Relaxed surfaces of HgSn13Se26 (P-1)

Miller indices refer to the conventional cell with roughly a = 13.9 Å, b = 13.9 Å, c = 8.7 Å, alpha = 93.5°, beta = 123.5°, gamma = 120.0°. A slab's termination, or an adsorbate's site, needn't be the most stable one. Unless it was free, the lattice is the bulk crystal's, which may come from another functional.

A (010) slab (4 Hg, 104 Se and 52 Sn atoms), relaxed in r2SCAN+rVV10 with the first 94 atoms held:
160
Lattice="11.5934 0 0 -1.5664 17.3397 0 0 0 35.5791" pbc="T T F"
Se 4.612 7.987 11.876
Se 3.829 16.656 11.876
Sn 3.982 5.37 12.044
Sn 3.199 14.04 12.044
Se 3.32 2.733 12.215
Se 2.536 11.403 12.215
Hg 2.727 0.008 12.465
Hg 1.944 8.677 12.465
Se 1.351 5.952 12.714
Se 0.568 14.621 12.714
Sn 0.689 3.315 12.886
Sn -0.094 11.985 12.886
Se 0.058 0.698 13.053
Se -0.725 9.368 13.053
Se 9.745 4.027 13.508
Se 8.962 12.697 13.508
Sn 9.051 1.399 13.69
Sn 8.268 10.069 13.69
Se 7.799 7.371 13.908
Se 7.016 16.04 13.908
Se 6.527 1.98 14.34
Se 5.744 10.65 14.34
Sn 5.267 7.974 14.566
Sn 4.484 16.644 14.566
Se 4.61 5.352 14.708
Se 3.827 14.021 14.708
Se 2.657 8.624 15.176
Se 1.874 17.294 15.176
Sn 2.047 5.93 15.382
Sn 1.264 14.6 15.382
Se 1.405 3.32 15.522
Se 0.621 11.99 15.522
Se -0.507 6.639 15.957
Se -1.29 15.309 15.957
Sn 10.426 4.004 16.155
Sn 9.643 12.674 16.155
Se 9.8 1.372 16.325
Se 9.017 10.042 16.325
Se 7.871 4.673 16.79
Se 7.088 13.343 16.79
Sn 7.256 2.034 16.984
Sn 6.472 10.704 16.984
Se 5.909 8.044 17.172
Se 5.126 16.714 17.172
Se 4.69 2.697 17.589
Se 3.907 11.366 17.589
Sn 4.09 0.011 17.79
Sn 3.307 8.681 17.79
Se 2.708 5.996 17.99
Se 1.924 14.666 17.99
Se 1.489 0.649 18.407
Se 0.705 9.318 18.407
Sn 0.142 6.658 18.595
Sn -0.641 15.328 18.595
Se 11.12 4.019 18.789
Se 10.337 12.689 18.789
Se 9.191 7.321 19.254
Se 8.408 15.991 19.254
Sn 8.565 4.689 19.424
Sn 7.782 13.359 19.424
Se 7.905 2.054 19.622
Se 7.121 10.723 19.622
Se 5.993 5.373 20.057
Se 5.21 14.042 20.057
Sn 5.351 2.762 20.197
Sn 4.567 11.432 20.197
Se 4.741 0.069 20.403
Se 3.957 8.739 20.403
Se 2.788 3.341 20.871
Se 2.004 12.011 20.871
Sn 2.131 0.719 21.013
Sn 1.348 9.389 21.013
Se 0.871 6.712 21.239
Se 0.087 15.382 21.239
Se 11.192 1.322 21.671
Se 10.409 9.992 21.671
Sn 9.94 7.294 21.889
Sn 9.157 15.964 21.889
Se 9.246 4.665 22.071
Se 8.463 13.335 22.071
Se 7.339 7.994 22.526
Se 6.556 16.664 22.526
Sn 6.709 5.378 22.693
Sn 5.925 14.048 22.693
Se 6.047 2.741 22.865
Se 5.263 11.411 22.865
Hg 5.454 0.015 23.114
Hg 4.671 8.685 23.114
Se 4.078 5.959 23.364
Se 3.295 14.629 23.364
Sn 3.416 3.322 23.535
Sn 2.633 11.992 23.535
Se 2.785 0.706 23.703
Se 2.002 9.376 23.703
Se 10.366 7.587 6.839
Sn -0.387 17.137 6.923
Se -1.021 14.596 7.011
Se 10.267 0.39 7.763
Se 9.389 9.494 7.759
Se 8.214 3.716 7.973
Se 7.51 12.553 7.988
Sn 8.372 14.984 8.239
Se 4.764 2.24 8.269
Sn 8.88 6.118 8.271
Se 4.067 10.89 8.363
Se 6.495 7.088 8.491
Se 5.773 15.733 8.565
Sn 5.866 4.482 8.975
Sn 5.189 13.137 9.009
Se 3.287 5.375 9.432
Se 2.551 14.026 9.441
Se 1.995 0.084 9.621
Sn 2.668 2.73 9.684
Se 1.222 8.806 9.676
Sn 1.903 11.384 9.684
Se 0.096 3.298 10.058
Se -0.669 12.056 10.16
Sn 11.017 0.671 10.318
Sn 10.299 9.417 10.267
Se 9.753 6.662 10.659
Se 8.994 15.311 10.768
Se 8.477 1.279 10.997
Se 7.719 9.986 11.021
Sn 7.208 7.323 11.285
Sn 6.424 15.942 11.266
Se 6.514 4.572 11.503
Se 5.745 13.251 11.569
Se 0.087 12.782 24.01
Se 0.884 4.12 24.076
Sn 0.19 1.369 24.294
Sn -0.593 10.09 24.313
Se 10.514 7.413 24.582
Se 9.705 16.046 24.558
Se 8.431 10.721 24.812
Se 9.238 2.03 24.92
Sn 7.974 8.022 25.261
Sn 7.125 16.616 25.312
Se 6.5 13.976 25.419
Se 7.301 5.395 25.522
Sn 4.73 5.963 25.895
Sn 3.928 14.648 25.895
Se 4.609 17.227 25.903
Se 5.403 8.609 25.958
Se 4.111 3.318 26.147
Se 3.28 12.006 26.138
Sn 1.531 4.211 26.604
Sn 0.642 12.895 26.571
Se 0.058 10.299 27.014
Se 0.903 1.605 27.088
Se 1.764 15.142 27.216
Sn 10.11 2.574 27.308
Se 2.633 6.453 27.31
Sn 9.052 11.049 27.34
Se 10.777 4.977 27.606
Se 9.914 13.479 27.591
Se 8.724 8.303 27.816
Se 8.035 16.539 27.82
Se 6.852 11.436 28.568
Se 8.625 1.105 28.74
Sn 6.218 8.896 28.656

A (-111) slab (2 Hg, 52 Se and 26 Sn atoms), relaxed in r2SCAN+rVV10 with the first 43 atoms held:
80
Lattice="11.5934 0 0 1.9437 13.7372 0 0 0 30.5656" pbc="T T F"
Se 9.488 9.939 11.772
Sn 6.916 10.861 11.903
Se 4.361 11.777 12.021
Se 10.791 13.543 12.288
Sn 6.281 0.693 12.419
Se 3.737 1.622 12.517
Se 10.097 3.409 12.89
Sn 7.487 4.292 13.008
Se 4.955 5.183 13.06
Se 11.403 7.005 13.407
Sn 8.772 7.892 13.434
Se 6.235 8.825 13.593
Se 12.693 10.592 13.861
Sn 10.13 11.479 13.885
Se 7.576 12.373 14.07
Se 0.455 0.465 14.393
Sn 9.447 1.346 14.496
Se 6.845 2.228 14.6
Se 1.668 4.057 14.922
Sn 10.707 4.95 15.108
Se 8.144 5.838 15.131
Se 3.009 7.605 15.4
Sn 12.065 8.538 15.559
Se 9.434 9.425 15.586
Se 4.289 11.246 15.932
Sn 1.757 12.138 15.984
Se 10.74 13.021 16.103
Se 3.563 1.07 16.476
Sn 1.019 2 16.573
Se 10.046 2.887 16.704
Se 4.883 4.653 16.972
Sn 2.328 5.568 17.09
Se 11.349 6.49 17.22
Se 6.227 8.253 17.512
Sn 3.703 9.125 17.552
Se 12.695 10.06 17.693
Hg 10.027 10.953 17.857
Se 7.359 11.846 18.021
Sn 4.757 12.781 18.161
Se 2.234 13.653 18.201
Se 6.761 1.679 18.493
Sn 4.189 2.601 18.624
Se 1.634 3.516 18.742
Se 1.099 5.118 7.681
Se 2.65 8.788 7.959
Se 4.285 12.23 8.286
Se 3.753 2.193 8.733
Sn 1.408 3.199 9.281
Se 4.959 5.74 9.265
Sn 2.436 6.67 9.437
Se 6.4 9.234 9.771
Sn 3.945 10.16 9.751
Hg 11.285 7.625 10.188
Sn 2.942 0.054 10.304
Se 0.424 1.149 10.298
Se 7.554 12.932 10.279
Se 6.989 2.787 10.801
Sn 4.46 3.649 10.921
Se 1.915 4.727 11.302
Se 8.178 6.333 11.32
Sn 5.609 7.261 11.448
Se 3.107 8.266 11.573
Se 8.024 5.202 19.031
Sn 5.479 6.165 19.111
Se 2.958 7.106 19.244
Se 9.196 8.667 19.374
Sn 6.631 9.791 19.65
Se 4.139 10.664 19.79
Sn 8.091 13.441 20.244
Se 3.551 0.537 20.307
Se 10.689 12.209 20.34
Sn 7.189 3.256 20.767
Se 4.741 4.176 20.802
Sn 8.492 6.725 21.269
Se 6.052 7.723 21.335
Sn 9.643 10.174 21.422
Se 7.325 11.259 21.842
Se 6.933 1.169 22.245
Se 8.523 4.554 22.617
Se 9.987 8.216 22.96

A (-111) slab (3 Hg, 78 Se and 39 Sn atoms), relaxed in r2SCAN+rVV10 with the first 42 atoms held:
120
Lattice="11.5934 0 0 1.9437 13.7372 0 0 0 37.2867" pbc="T T F"
Se 8.144 5.838 15.131
Se 3.009 7.605 15.4
Sn 12.065 8.538 15.559
Se 9.434 9.425 15.586
Se 4.289 11.246 15.932
Sn 1.757 12.138 15.984
Se 10.74 13.021 16.103
Se 3.563 1.07 16.476
Sn 1.019 2 16.573
Se 10.046 2.887 16.704
Se 4.883 4.653 16.972
Sn 2.328 5.568 17.09
Se 11.349 6.49 17.22
Se 6.227 8.253 17.512
Sn 3.703 9.125 17.552
Se 12.695 10.06 17.693
Hg 10.027 10.953 17.857
Se 7.359 11.846 18.021
Sn 4.757 12.781 18.161
Se 2.234 13.653 18.201
Se 6.761 1.679 18.493
Sn 4.189 2.601 18.624
Se 1.634 3.516 18.742
Se 8.064 5.282 19.009
Sn 5.498 6.169 19.14
Se 2.954 7.098 19.238
Se 9.314 8.885 19.611
Sn 6.704 9.768 19.73
Se 4.172 10.66 19.782
Se 10.62 12.481 20.128
Sn 7.989 13.368 20.155
Se 3.508 0.564 20.314
Se 9.966 2.331 20.582
Sn 7.403 3.219 20.606
Se 4.849 4.112 20.792
Se 11.265 5.941 21.114
Sn 8.664 6.823 21.217
Se 6.062 7.704 21.321
Se 12.478 9.533 21.643
Sn 9.924 10.427 21.829
Se 7.361 11.315 21.852
Se 2.226 13.081 22.121
Se 1.074 5.131 7.748
Se 2.654 8.764 7.959
Se 4.286 12.235 8.275
Se 3.73 2.207 8.815
Sn 1.39 3.208 9.343
Se 4.953 5.71 9.32
Sn 2.443 6.669 9.477
Sn 3.952 10.147 9.725
Se 6.406 9.237 9.786
Hg 11.307 7.712 10.207
Sn 2.876 0.046 10.319
Se 0.368 1.145 10.299
Se 7.499 12.94 10.303
Se 6.943 2.773 10.832
Sn 4.424 3.668 11.041
Se 8.203 6.322 11.298
Se 1.902 4.735 11.368
Sn 5.626 7.256 11.468
Se 3.117 8.249 11.585
Se 9.47 9.98 11.786
Sn 6.868 10.891 11.93
Se 4.256 11.71 11.988
Se 10.755 13.55 12.31
Sn 6.213 0.688 12.444
Se 3.657 1.584 12.56
Se 10.133 3.449 12.865
Sn 7.568 4.279 13.004
Se 5.044 5.214 13.161
Se 11.416 6.995 13.422
Sn 8.821 7.858 13.408
Se 6.278 8.81 13.589
Se 12.667 10.582 13.872
Sn 10.108 11.499 13.921
Se 7.534 12.367 14.108
Se 0.444 0.464 14.383
Sn 9.47 1.391 14.448
Se 6.875 2.215 14.612
Se 1.679 4.05 14.941
Sn 10.708 4.953 15.087
Sn 9.305 0.282 22.278
Se 6.705 1.188 22.33
Se 1.586 2.998 22.649
Sn 10.633 3.88 22.697
Se 8.022 4.759 22.837
Se 2.825 6.546 23.202
Sn 11.835 7.474 23.286
Se 9.276 8.363 23.428
Se 4.111 10.083 23.685
Sn 13.135 11.035 23.798
Se 10.574 11.953 23.951
Sn 0.941 0.868 24.23
Se 5.399 13.711 24.161
Se 9.962 1.8 24.412
Hg 7.388 2.824 24.711
Se 4.702 3.625 24.848
Sn 2.067 4.536 24.876
Se 11.128 5.395 24.919
Se 6.068 7.149 25.41
Sn 3.419 8.045 25.361
Se 12.463 8.976 25.457
Se 7.225 10.671 25.776
Sn 4.694 11.632 25.8
Se 2.175 12.581 25.94
Se 6.478 0.44 26.096
Sn 3.909 1.502 26.324
Se 1.428 2.398 26.476
Se 2.743 6.017 27.048
Sn 5.338 5.174 27.131
Se 7.954 3.977 27.239
Se 3.918 9.672 27.525
Sn 6.348 8.725 27.607
Sn 7.693 12.192 27.971
Se 5.258 13.197 28.025
Sn 6.876 1.894 28.197
Se 4.547 2.947 28.603
Se 6.005 6.67 29.141
Se 7.731 10.039 29.37
Se 9.182 13.644 29.688

A (2-30) slab (3 Hg, 78 Se and 39 Sn atoms), relaxed in r2SCAN+rVV10 with the first 52 atoms held:
120
Lattice="8.7051 0 0 1.5185 27.2388 0 0 0 29.0493" pbc="T T F"
Se 3.894 18.286 11.654
Se 1.861 6.084 11.772
Sn 2.983 12.212 11.774
Se 1.404 21.199 11.961
Sn 9.062 15.031 12.1
Se 8.015 8.863 12.239
Sn 6.435 17.85 12.426
Se 7.558 23.978 12.428
Se 5.525 11.776 12.546
Sn 3.953 20.792 12.74
Se 4.997 26.879 12.719
Se 2.977 14.665 12.881
Se 0.96 2.534 13.04
Sn 1.475 23.708 13.129
Se 9.063 17.482 13.219
Se 7.115 5.33 13.411
Se 6.519 20.367 13.548
Sn 7.57 26.5 13.505
Sn 3.525 2.131 13.82
Se 4.528 8.222 13.774
Se 4.028 23.264 13.913
Sn 1.054 5.059 14.102
Se 2.047 11.116 14.072
Se 1.463 26.148 14.248
Hg 9.181 20.041 14.357
Se 8.193 13.935 14.466
Se 6.09 1.728 14.642
Sn 7.083 7.785 14.612
Se 5.628 16.818 14.801
Se 3.61 4.622 14.94
Sn 4.613 10.713 14.895
Sn 2.087 13.582 15.209
Se 3.137 19.716 15.166
Se 1.023 7.514 15.303
Se 9.298 22.601 15.495
Sn 8.181 16.375 15.586
Se 7.177 10.309 15.674
Se 6.679 25.418 15.833
Se 4.659 13.204 15.995
Sn 5.704 19.291 15.974
Se 2.613 1.067 16.169
Se 2.098 16.105 16.286
Sn 3.221 22.232 16.288
Se 8.828 3.981 16.475
Sn 9.299 25.052 16.614
Se 8.253 18.884 16.753
Sn 5.155 0.632 16.94
Se 6.277 6.76 16.942
Se 5.763 21.797 17.06
Se 3.716 9.66 17.233
Sn 2.672 3.574 17.254
Se 3.215 24.685 17.395
Se 3.723 9.058 6.744
Se 1.427 11.662 7.161
Se 7.453 14.357 7.59
Sn 6.053 7.904 7.822
Se 5.06 17.327 7.821
Hg 0.694 9.468 8.197
Se 2.562 20.179 8.164
Sn 3.822 10.875 8.453
Se 8.753 23.06 8.508
Se 9.006 7.081 8.63
Sn 0.911 13.638 8.805
Se 6.123 25.79 8.959
Se 6.383 10.354 9.102
Sn 7.138 16.439 9.087
Se 2.213 1.534 9.157
Se 3.752 13.34 9.378
Sn 4.702 19.354 9.386
Se 1.172 16.125 9.713
Sn 2.231 22.265 9.667
Se 8.066 4.007 9.856
Se 7.376 18.948 10.138
Sn 8.306 25.031 10.128
Se 5.344 6.854 10.292
Sn 4.299 0.668 10.441
Se 4.904 21.873 10.425
Se 2.869 9.766 10.646
Sn 1.74 3.511 10.76
Se 2.33 24.761 10.81
Sn 7.953 6.38 10.996
Se 6.961 0.313 11.147
Se 9 12.523 11.072
Se 6.383 15.379 11.369
Se 4.434 3.2 11.513
Sn 5.51 9.258 11.46
Sn 8.873 6.455 17.558
Se 1.188 12.54 17.559
Se 7.845 0.277 17.673
Se 7.323 15.335 17.913
Se 5.312 3.191 17.999
Sn 6.257 9.377 18.132
Sn 3.845 12.27 18.275
Se 4.745 18.217 18.289
Se 2.777 6.107 18.377
Sn 1.298 15.095 18.592
Se 2.258 21.103 18.552
Se 8.969 8.953 18.677
Se 8.412 23.922 18.976
Hg 7.956 2.694 19.055
Sn 7.391 17.872 19.056
Se 6.203 11.766 19.183
Sn 4.888 20.773 19.33
Se 5.93 26.828 19.345
Se 1.894 2.49 19.71
Sn 2.354 23.646 19.653
Se 3.437 14.309 19.826
Se 8.097 5.286 19.998
Sn 8.536 26.462 19.958
Se 9.58 17.091 20.206
Sn 4.549 2.276 20.381
Se 5.716 8.293 20.618
Se 7.032 19.97 20.556
Sn 2.054 5.151 20.695
Sn 8.15 7.758 20.819
Se 4.455 22.798 20.914
Se 1.962 25.736 21.205
Se 6.819 1.49 21.433
Se 4.206 4.42 21.9
Se 1.501 7.248 22.248

A (22-1) slab (4 Hg, 104 Se and 52 Sn atoms), relaxed in r2SCAN+rVV10 with the first 58 atoms held:
160
Lattice="15.1111 0 0 3.965 21.2458 0 0 0 27.5111" pbc="T T F"
Se 6.694 8.107 11.392
Se 16.777 10.254 11.528
Sn 14.357 11.413 11.616
Se 11.846 12.554 11.66
Se 6.746 14.724 11.732
Sn 4.282 15.848 11.842
Se 16.912 16.955 11.9
Se 11.924 19.183 11.996
Sn 9.447 20.295 12.086
Se 2.984 0.158 12.174
Se 13.131 2.344 12.274
Sn 10.73 3.511 12.35
Se 8.198 4.625 12.44
Hg 5.616 5.756 12.465
Se 3.034 6.886 12.491
Sn 15.613 8 12.581
Se 13.212 9.167 12.657
Se 8.248 11.353 12.757
Sn 5.749 12.462 12.845
Se 3.272 13.574 12.935
Se 13.395 15.802 13.031
Sn 10.914 16.909 13.089
Se 8.45 18.033 13.199
Sn 11.986 0.098 13.314
Se 18.461 20.203 13.271
Se 9.565 1.257 13.403
Se 4.537 3.404 13.539
Sn 2.049 4.635 13.601
Se 14.673 5.701 13.703
Se 9.708 7.914 13.808
Sn 7.276 9.113 13.892
Se 4.778 10.168 13.946
Se 14.842 12.351 14.085
Sn 12.346 13.501 14.133
Se 9.849 14.651 14.181
Se 4.803 16.834 14.319
Sn 17.415 17.888 14.373
Se 14.984 19.088 14.457
Se 6.054 0.054 14.562
Sn 3.567 1.121 14.664
Se 1.078 2.351 14.726
Se 11.161 4.498 14.862
Sn 8.741 5.658 14.951
Se 6.231 6.799 14.995
Se 16.242 8.968 15.066
Sn 13.778 10.092 15.176
Se 11.296 11.199 15.234
Se 6.308 13.427 15.33
Sn 3.832 14.539 15.42
Se 16.444 15.649 15.508
Se 11.48 17.835 15.608
Sn 9.079 19.002 15.684
Hg 0 0 15.8
Se 12.529 1.13 15.825
Se 6.547 20.116 15.774
Sn 9.997 2.244 15.915
Se 7.596 3.411 15.991
Se 2.632 5.597 16.091
Se 12.802 13.123 6.578
Se 5.268 19.096 6.603
Se 6.286 2.15 6.715
Se 12.44 0.514 7.055
Se 11.706 6.841 7.178
Se 2.313 4.83 7.252
Se 16.635 10.98 7.301
Se 7.886 9.631 7.482
Se 6.831 15.657 7.581
Sn 18.356 20.304 7.562
Sn 4.253 3.319 7.69
Hg 10.821 12.773 8.047
Se 12.125 20.24 8.008
Sn 9.662 7.994 8.122
Sn 14.491 12.078 8.143
Sn 4.805 17.157 8.366
Se 17.326 18.07 8.413
Sn 6.006 0.297 8.603
Se 3.345 1.147 8.733
Se 13.691 3.812 8.695
Se 3.791 8.081 8.91
Se 13.485 16.75 8.946
Sn 11.399 4.923 8.973
Se 8.609 5.829 8.996
Sn 16.654 9.198 9.16
Sn 6.205 13.903 9.332
Se 3.706 14.852 9.341
Se 13.458 10.18 9.376
Sn 12.699 1.524 9.601
Se 8.867 12.842 9.573
Sn 11.464 18.27 9.585
Se 8.922 19.242 9.56
Se 15.131 0.246 9.741
Se 10.219 2.638 9.684
Se 15.289 7.07 9.74
Sn 2.614 5.853 9.759
Se 5.083 4.56 9.854
Se 5.365 11.521 10.029
Sn 7.865 10.384 10.12
Se 15.201 13.616 10.145
Se 10.303 9.136 10.377
Se 10.307 15.963 10.605
Sn 12.805 14.935 10.656
Se 5.374 18.099 10.715
Sn 17.851 19.233 10.825
Se 15.455 20.514 10.786
Se 6.479 1.344 10.968
Sn 3.921 2.394 11.104
Se 1.553 3.656 11.051
Se 11.679 5.922 11.366
Sn 9.146 6.908 11.412
Sn 15.287 6.72 16.09
Se 12.756 7.741 16.202
Se 7.783 9.972 16.404
Sn 5.381 11.15 16.359
Se 12.855 14.464 16.546
Se 2.854 12.232 16.555
Se 7.86 16.744 16.592
Sn 10.347 15.564 16.701
Se 17.979 18.83 16.978
Se 12.91 21.23 17.014
Sn 15.496 20.109 17.073
Se 14.231 4.464 17.199
Se 4.089 2.144 17.314
Sn 1.63 3.321 17.354
Se 9.198 6.604 17.525
Se 4.257 8.932 17.518
Se 14.322 11.063 17.623
Sn 6.724 7.688 17.693
Se 9.374 13.288 17.718
Sn 11.852 12.181 17.846
Se 4.445 15.579 17.838
Sn 16.984 16.458 17.956
Se 9.482 19.924 18.162
Sn 6.993 21.091 18.166
Se 0.618 1.035 18.289
Se 10.668 3.409 18.304
Sn 8.031 4.308 18.405
Se 15.842 7.901 18.507
Sn 13.191 8.75 18.577
Se 5.744 5.435 18.678
Se 14.782 17.649 18.712
Se 6.038 12.338 18.785
Sn 3.49 13.209 18.918
Se 11.014 9.996 19.089
Sn 8.141 17.61 19.057
Sn 9.701 1.189 19.201
Hg 13.659 15.433 19.244
Se 10.656 16.568 19.238
Sn 14.912 5.668 19.405
Sn 5.045 10.119 19.702
Se 16.572 14.575 19.714
Se 15.646 21.008 19.703
Se 6.31 19.286 19.834
Se 1.828 4.275 19.884
Se 12.636 13.329 20.11
Se 7.65 2.345 20.152
Se 7.07 8.745 20.158
Sn 9.529 14.287 20.315
Se 12.843 6.775 20.351
Se 7.19 15.69 20.398
Se 3.031 11.244 20.691

A (2-10) slab (2 Hg, 52 Se and 26 Sn atoms), relaxed in r2SCAN+rVV10 with the first 37 atoms held:
80
Lattice="8.7051 0 0 0.5676 22.159 0 0 0 27.6472" pbc="T T F"
Se 5.095 10.512 11.349
Sn 8.511 13.796 11.394
Se 3.307 16.992 11.568
Se 0.928 1.282 11.877
Sn 4.33 4.518 11.909
Se 7.745 7.753 11.95
Se 5.958 14.179 12.21
Sn 0.686 17.416 12.319
Se 4.12 20.652 12.428
Se 1.765 4.919 12.689
Sn 5.18 8.155 12.73
Se 8.582 11.39 12.762
Se 6.771 17.84 13.07
Sn 1.567 21.035 13.245
Se 4.415 2.16 13.289
Se 2.615 8.591 13.535
Sn 6.033 11.79 13.545
Se 0.688 15.084 13.668
Se 7.65 21.449 13.871
Sn 1.86 2.591 14.131
Se 5.227 5.814 14.122
Se 3.467 12.202 14.36
Sn 6.765 15.516 14.428
Se 1.555 18.709 14.584
Se 7.92 2.996 14.752
Sn 2.654 6.235 14.886
Se 6.092 9.452 14.958
Hg 0.805 12.672 15.094
Se 4.223 15.892 15.23
Sn 7.662 19.11 15.302
Se 1.828 0.189 15.435
Se 8.761 6.636 15.603
Sn 3.55 9.828 15.76
Se 6.849 13.143 15.828
Sn 7.889 0.595 16.057
Se 5.089 19.531 16.066
Se 2.666 3.895 16.317
Se 2.588 13.995 7.413
Se 7.066 5.045 7.718
Se 2.975 17.925 8.051
Se 6.86 8.763 8.343
Se 3.094 21.561 8.573
Se 6.474 0.687 8.732
Hg 0.194 0.186 8.918
Sn 1.684 12.2 8.973
Sn 6.172 3.16 9.15
Se 7.79 12.578 9.128
Sn 2.372 15.766 9.381
Se 3.632 3.432 9.475
Se 1.706 9.788 9.548
Sn 6.707 6.632 9.754
Se 8.532 16.108 9.996
Sn 3.04 19.375 10.215
Sn 7.761 10.066 10.4
Se 4.214 6.838 10.526
Sn 3.491 0.885 10.978
Se 0.565 19.759 10.982
Se 2.48 13.503 11.053
Se 6.982 4.187 11.34
Se 0.857 10.084 16.303
Se 5.242 0.872 16.558
Se 7.781 16.784 16.661
Sn 4.253 13.628 16.763
Sn 8.677 4.326 17.074
Se 3.618 7.537 17.146
Sn 5.322 17.172 17.49
Se 8.537 20.467 17.546
Se 1.605 13.724 17.692
Se 6.072 4.608 17.933
Sn 1.105 7.741 17.896
Se 4.359 11.098 18.039
Sn 6.022 20.815 18.243
Se 8.7 1.861 18.353
Sn 1.798 11.292 18.384
Sn 6.126 2.209 18.587
Se 4.98 15.024 18.858
Se 0.81 5.619 19.239
Se 5.368 18.716 19.595
Se 0.982 9.49 19.94
Se 5.287 0.444 20.206

A (3-20) slab (3 Hg, 78 Se and 39 Sn atoms), relaxed in r2SCAN+rVV10 with the first 44 atoms held:
120
Lattice="8.7051 0 0 0.3298 32.1287 0 0 0 25.7248" pbc="T T F"
Se 1.496 22.686 10.759
Sn 8.218 31.59 10.93
Se 6.771 16.963 10.967
Se 0.688 14.145 11.08
Se 3.467 11.187 11.263
Sn 4.898 25.867 11.35
Se 6.092 8.375 11.378
Se 0.056 5.49 11.527
Sn 1.567 20.08 11.691
Se 2.666 2.667 11.757
Se 5.663 31.868 11.834
Sn 6.765 14.439 11.903
Se 8.313 29.047 11.948
Hg 0.805 11.523 12.068
Sn 3.55 8.607 12.233
Se 2.333 26.128 12.187
Se 4.983 23.307 12.302
Sn 0.043 2.967 12.445
Se 7.65 20.38 12.379
Se 1.555 17.557 12.609
Se 4.223 14.672 12.758
Sn 5.748 29.308 12.786
Se 6.849 11.86 12.872
Se 0.923 8.902 13.056
Se 3.545 6.084 13.169
Sn 2.427 23.586 13.206
Se 6.196 3.203 13.315
Se 0.115 0.361 13.376
Sn 7.662 17.828 13.385
Sn 4.282 12.125 13.746
Se 3.182 29.599 13.655
Se 5.795 26.762 13.753
Se 8.487 23.878 13.888
Sn 0.924 6.372 13.982
Se 2.396 20.995 14.075
Sn 6.271 0.619 14.217
Se 5.089 18.111 14.21
Se 7.701 15.274 14.308
Se 4.358 9.541 14.648
Se 1.733 12.383 14.587
Sn 3.222 27.045 14.578
Se 7.009 6.66 14.794
Sn 8.456 21.287 14.758
Se 0.925 3.842 14.907
Se 7.489 23.462 6.491
Se 0.626 14.335 6.973
Se 6.458 27.426 7.158
Sn 4.131 3.875 7.327
Se 6.043 8.344 7.306
Se 3.099 21.48 7.464
Hg 0.829 22.532 7.558
Se 8.151 16.185 7.746
Se 5.828 19.591 7.711
Sn 1.381 30.208 7.798
Se 3.853 1.33 7.922
Se 4.885 10.262 7.926
Sn 6.541 25.128 8.107
Se 1.688 4.317 8.393
Se 7.439 30.722 8.538
Sn 3.47 18.946 8.819
Sn 8.425 13.035 8.925
Se 4.044 24.84 8.865
Se 1.307 27.802 8.852
Se 3.208 16.416 9.085
Se 0.794 19.309 9.214
Sn 5.158 7.126 9.334
Se 6.452 21.162 9.285
Se 8.53 10.54 9.369
Se 5.949 13.559 9.424
Sn 1.883 1.71 9.469
Sn 7.533 28.195 9.476
Se 2.675 7.702 9.761
Se 5.222 4.651 9.858
Sn 4.06 22.363 9.885
Se 7.981 2.02 9.957
Sn 0.743 16.788 10.03
Se 2.123 31.323 10.238
Sn 6.015 10.916 10.276
Se 4.926 28.385 10.381
Se 7.485 25.475 10.47
Sn 2.588 5.143 10.767
Se 4.123 19.873 11.147
Se 3.577 0.911 14.852
Sn 5.171 15.577 15.216
Se 6.57 30.226 15.191
Se 0.662 27.233 15.448
Sn 1.842 9.813 15.558
Se 3.227 24.511 15.639
Se 5.987 21.608 15.725
Se 8.522 18.775 15.828
Sn 7.071 4.014 15.91
Sn 4.01 30.548 16.046
Se 2.68 15.901 16.126
Se 5.211 13.046 16.184
Sn 0.579 24.662 16.213
Se 7.957 10.389 16.387
Se 1.262 30.553 16.385
Se 1.723 7.33 16.539
Sn 5.935 19.025 16.478
Se 6.996 1.485 16.662
Se 4.638 4.381 16.755
Sn 7.898 7.855 16.858
Sn 2.614 13.321 16.885
Se 4.069 27.996 17
Sn 4.126 1.9 17.205
Se 0.784 22.123 17.159
Se 6.211 16.461 17.524
Hg 0.96 0.558 17.658
Se 7.304 25.1 17.718
Sn 1.477 28.278 17.841
Se 2.826 10.705 17.866
Se 3.989 19.412 18.036
Se 8.357 4.837 18.168
Sn 7.009 22.499 18.203
Se 4.69 31.665 18.315
Se 1.958 2.646 18.481
Se 0.681 13.694 18.479
Sn 3.737 16.826 18.585
Se 6.984 6.642 18.847
Sn 0.361 11.107 18.929
